Relaxed surfaces of CsBa4Si5 (Cmcm)

Miller indices refer to the conventional cell with roughly a = 5.1 Å, b = 62.0 Å, c = 4.1 Å. A slab's termination, or an adsorbate's site, needn't be the most stable one. Unless it was free, the lattice is the bulk crystal's, which may come from another functional.

A (010) slab with Cs2 beyond the crystal's formula (16 Ba, 6 Cs and 20 Si atoms), relaxed in r2SCAN+rVV10:
42
Lattice="5.1297 0 0 0 8.1219 0 0 0 49.8269" pbc="T T F"
Cs 0 1.01 6.434
Cs 2.565 3.065 10.597
Cs 2.565 7.087 10.597
Si 0 1.015 12.335
Si 0 5.076 12.348
Si 0 3.043 13.679
Si 0 7.108 13.679
Ba 2.565 1.015 14.577
Ba 2.565 5.076 14.587
Ba 0 3.044 17.289
Ba 0 7.108 17.289
Si 2.565 1.015 18.267
Si 2.565 5.076 18.267
Si 2.565 3.046 19.661
Si 2.565 7.106 19.661
Ba 0 1.015 20.626
Ba 0 5.076 20.625
Ba 2.565 3.046 23.244
Ba 2.565 7.107 23.244
Si 0 1.015 24.217
Si 0 5.076 24.217
Si 0 3.046 25.61
Si 0 7.107 25.61
Ba 2.565 1.015 26.583
Ba 2.565 5.076 26.583
Ba 0 3.046 29.201
Ba 0 7.107 29.202
Si 2.565 1.015 30.166
Si 2.565 5.076 30.166
Si 2.565 3.046 31.56
Si 2.565 7.107 31.56
Ba 0 1.017 32.538
Ba 0 5.075 32.538
Ba 2.565 3.046 35.25
Ba 2.565 7.107 35.24
Si 0 1.018 36.148
Si 0 5.075 36.148
Si 0 3.046 37.492
Si 0 7.107 37.479
Cs 2.565 0.996 39.23
Cs 2.565 5.096 39.23
Cs 0 3.051 43.393

A (010) slab with Ba2CsSi beyond the crystal's formula (14 Ba, 4 Cs and 16 Si atoms), relaxed in r2SCAN+rVV10:
34
Lattice="4.061 0 0 0 5.1297 0 0 0 67.9558" pbc="T T F"
Cs 3.046 0 7.462
Ba 1.015 2.565 10.885
Si 3.046 0 11.855
Si 1.015 0 13.259
Ba 3.046 2.565 14.221
Ba 1.015 0 16.834
Si 3.046 2.565 17.807
Si 1.015 2.565 19.201
Ba 3.046 0 20.171
Ba 1.015 2.565 22.794
Si 3.046 0 23.753
Si 1.015 0 25.15
Ba 3.046 2.565 26.126
Ba 1.015 0 28.836
Si 3.046 2.565 29.732
Si 1.015 2.565 31.076
Cs 3.046 0 32.718
Cs 1.015 2.565 35.238
Si 3.046 0 36.88
Si 1.015 0 38.224
Ba 3.046 2.565 39.119
Ba 1.015 0 41.829
Si 3.046 2.565 42.806
Si 1.015 2.565 44.202
Ba 3.046 0 45.161
Ba 1.015 2.565 47.784
Si 3.046 0 48.755
Si 1.015 0 50.149
Ba 3.046 2.565 51.122
Ba 1.015 0 53.734
Si 3.046 2.565 54.697
Si 1.015 2.565 56.101
Ba 3.046 0 57.071
Cs 1.015 2.565 60.494

A (010) slab (8 Ba, 2 Cs and 10 Si atoms), relaxed in r2SCAN+rVV10:
20
Lattice="4.061 0 0 0 5.1297 0 0 0 44.7807" pbc="T T F"
Cs 1.015 0 8.142
Si 3.046 2.565 9.828
Si 1.015 2.565 11.166
Ba 3.046 0 12.062
Ba 1.015 2.565 14.77
Si 3.046 0 15.746
Si 1.015 0 17.142
Ba 3.046 2.565 18.101
Ba 1.015 0 20.723
Si 3.046 2.565 21.693
Si 1.015 2.565 23.088
Ba 3.046 0 24.058
Ba 1.015 2.565 26.68
Si 3.046 0 27.639
Si 1.015 0 29.035
Ba 3.046 2.565 30.011
Ba 1.015 0 32.719
Si 3.046 2.565 33.615
Si 1.015 2.565 34.953
Cs 3.046 0 36.638

A (010) slab with Ba6Si6 beyond the crystal's formula (14 Ba, 2 Cs and 16 Si atoms), relaxed in r2SCAN+rVV10:
32
Lattice="4.061 0 0 0 5.1297 0 0 0 62.5319" pbc="T T F"
Ba 1.015 0 8.17
Si 3.046 2.565 9.144
Si 1.015 2.565 10.532
Ba 3.046 0 11.511
Ba 1.015 2.565 14.124
Si 3.046 0 15.088
Si 1.015 0 16.483
Ba 3.046 2.565 17.459
Ba 1.015 0 20.08
Si 3.046 2.565 21.038
Si 1.015 2.565 22.434
Ba 3.046 0 23.413
Ba 1.015 2.565 26.122
Si 3.046 0 27.018
Si 1.015 0 28.362
Cs 3.046 2.565 29.999
Cs 1.015 0 32.533
Si 3.046 2.565 34.17
Si 1.015 2.565 35.514
Ba 3.046 0 36.409
Ba 1.015 2.565 39.119
Si 3.046 0 40.097
Si 1.015 0 41.494
Ba 3.046 2.565 42.452
Ba 1.015 0 45.073
Si 3.046 2.565 46.049
Si 1.015 2.565 47.444
Ba 3.046 0 48.408
Ba 1.015 2.565 51.021
Si 3.046 0 52
Si 1.015 0 53.388
Ba 3.046 2.565 54.361
